Relaxed structures from a DFT study of the gas-phase abstraction Al(CH3)2Cl + Cl → Al(CH2)(CH3)Cl + HCl

They can include metastable forms and fragments. Learned potentials proposed many of the starting structures.

The reactants' complex (1 Al, 2 C, 2 Cl and 6 H atoms, doublet), relaxed in ωB97X-D3(BJ):
11
pbc="F F F"
Al -0.56 0.715 0.318
C 1.361 -0.534 0.928
H 1.526 -0.009 1.874
H 1.992 -0.275 0.073
H 0.898 -1.525 0.958
C -0.896 -0.183 -1.368
H -1.099 -1.256 -1.229
H -0.056 -0.066 -2.07
H -1.788 0.267 -1.837
Cl -1.725 0.249 2.013
Cl 0.347 2.619 0.34
